Relaxed surfaces of La2Ce4O11 (C2/m)

Miller indices refer to the conventional cell with roughly a = 6.8 Å, b = 11.8 Å, c = 13.0 Å, beta = 80.0°. A slab's termination, or an adsorbate's site, needn't be the most stable one. Unless it was free, the lattice is the bulk crystal's, which may come from another functional.

A (001) slab with H added as an adsorbate (8 Ce, 1 H, 4 La and 22 O atoms, net moment 1 μB), relaxed in r2SCAN with the first 11 atoms held:
35
Lattice="6.7776 0 0 3.3743 5.878 0 0 0 26.7458" pbc="T T F"
O 1.39 0.978 6.703
O 5.222 2.684 6.696
O 8.607 5.156 6.702
Ce 3.812 0.982 7.297
Ce 7.4 3.059 7.297
Ce 4.009 4.778 7.292
O 2.812 2.937 7.916
O 6.201 4.9 7.916
O 4.192 0.988 9.387
O 7.205 2.733 9.388
O 3.823 5.099 9.385
La 2.799 2.939 10.476
La 6.207 4.911 10.473
Ce 6.224 0.955 10.665
O 1.623 0.973 11.267
O 5.102 2.892 11.302
O 8.491 4.962 11.268
O 6.189 1.023 12.938
O 2.876 2.947 12.973
O 6.163 4.843 12.992
Ce 5.057 2.963 13.578
La 1.712 0.981 13.76
La 8.445 4.89 13.76
O 4.113 1.248 14.863
O 7.098 2.905 14.874
O 4.027 4.692 14.877
O 1.761 0.911 16.352
O 8.361 4.921 16.351
Ce 7.569 2.867 16.948
Ce 3.939 0.958 16.977
Ce 3.759 5.069 16.953
O 6.108 1.215 17.629
O 3.074 2.97 17.621
O 6.075 4.687 18.024
H 5.931 4.447 18.945

A (001) slab (8 Ce, 4 La and 22 O atoms), relaxed in r2SCAN with the first 11 atoms held:
34
Lattice="6.7776 0 0 3.3743 5.878 0 0 0 26.7458" pbc="T T F"
O 1.39 0.978 6.703
O 5.222 2.684 6.696
O 8.607 5.156 6.702
Ce 3.812 0.982 7.297
Ce 7.4 3.059 7.297
Ce 4.009 4.778 7.292
O 2.812 2.937 7.916
O 6.201 4.9 7.916
O 4.192 0.988 9.387
O 7.205 2.733 9.388
O 3.823 5.099 9.385
La 2.799 2.938 10.477
La 6.207 4.911 10.477
Ce 6.223 0.954 10.668
O 1.619 0.976 11.266
O 5.101 2.891 11.303
O 8.496 4.959 11.266
O 6.181 1.028 12.946
O 2.885 2.943 12.981
O 6.16 4.839 12.98
Ce 5.058 2.966 13.579
La 1.705 0.981 13.77
La 8.448 4.886 13.77
O 4.077 1.189 14.861
O 7.087 2.932 14.862
O 4.056 4.697 14.864
O 1.692 0.982 16.329
O 8.455 4.898 16.329
Ce 3.881 0.859 16.95
Ce 7.471 2.938 16.95
Ce 3.869 5.021 16.955
O 3.109 2.942 17.544
O 6.051 4.646 17.544
O 6.062 1.232 17.551
